Relaxed structures from a DFT study of the aqueous cleavage of the Si-O bond of Si(OH)3-OAs(OH)2 (a cluster model of arsenic-doped oxide) by OH⁻; 3 further explicit waters

They can include metastable forms and fragments. Learned potentials proposed many of the starting structures.

The reactants' complex (1 As, 12 H, 10 O and 1 Si atoms, charge -1, singlet), relaxed in B3LYP-D4 in a continuum of water:
24
pbc="F F F"
O -2.475 -0.176 -0.274
As -1.624 -1.563 0.272
O -1.19 -0.932 1.987
O 0.057 -1.246 -0.446
Si 0.926 -0.051 -1.137
O 0.482 0.199 -2.691
O 2.503 -0.48 -1.197
O 0.84 1.336 -0.251
O -2.206 0.347 -2.854
O 1.225 0.376 2.37
O 3.308 -1.105 1.346
O -1.622 2.223 0.259
H -2.376 0.106 -1.892
H -1.188 -1.693 2.59
H -0.498 0.253 -2.854
H 2.892 -0.739 -0.323
H -0.06 1.729 -0.067
H -2.609 -0.367 -3.371
H 1.205 0.915 1.551
H 0.377 -0.127 2.306
H 3.187 -2.049 1.526
H 2.569 -0.653 1.827
H -1.715 2.397 1.207
H -2.01 1.299 0.115

The products' complex (1 As, 12 H, 10 O and 1 Si atoms, charge -1, singlet), relaxed in B3LYP-D4 in a continuum of water:
24
pbc="F F F"
O 0.888 1.149 1.361
As -0.757 0.989 2.305
O -1.689 2.22 1.253
O -1.349 -0.407 1.523
Si 1.231 -2.104 -0.036
O 0.59 -1.437 -1.395
O 2.299 -1.079 0.663
O 2.154 -3.402 -0.425
O 0.04 -2.537 0.992
O -1.529 2.172 -1.515
O -1.917 -0.587 -1.073
O 1.16 1.404 -1.41
H 1.445 1.792 1.832
H -1.613 3.104 1.651
H -0.375 -1.164 -1.352
H 1.881 -0.243 0.991
H 1.765 -4.092 -0.982
H -0.524 -1.751 1.292
H -0.569 1.983 -1.623
H -1.625 2.26 -0.537
H -1.788 -0.485 -0.085
H -1.893 0.343 -1.393
H 1.091 1.424 -0.428
H 1.084 0.449 -1.607

An intermediate (1 As, 12 H, 10 O and 1 Si atoms, charge -1, singlet), relaxed in B3LYP-D4 in a continuum of water:
24
pbc="F F F"
O 1.43 -1.16 1.715
As 2.773 -0.069 0.976
O 1.948 1.49 1.397
O 2.247 -0.21 -0.691
Si 0.676 0.01 -1.561
O -0.796 0.325 -2.472
O -0.068 -1.218 -0.664
O 1.481 -0.391 -2.991
O 0.596 1.585 -0.923
O -2.938 1.329 -1.088
O -0.669 -0.006 3.072
O -2.297 -0.593 0.86
H 1.847 -1.904 2.182
H -2.844 0.763 -0.291
H -1.053 -0.397 -3.061
H 0.469 -1.502 0.102
H 2.401 -0.642 -2.823
H 1.341 1.71 0.643
H -1.831 -0.347 1.69
H -2.205 0.995 -1.663
H -0.216 2.059 -1.152
H 0.125 -0.416 2.648
H -1.557 -0.846 0.257
H -0.86 -0.567 3.838
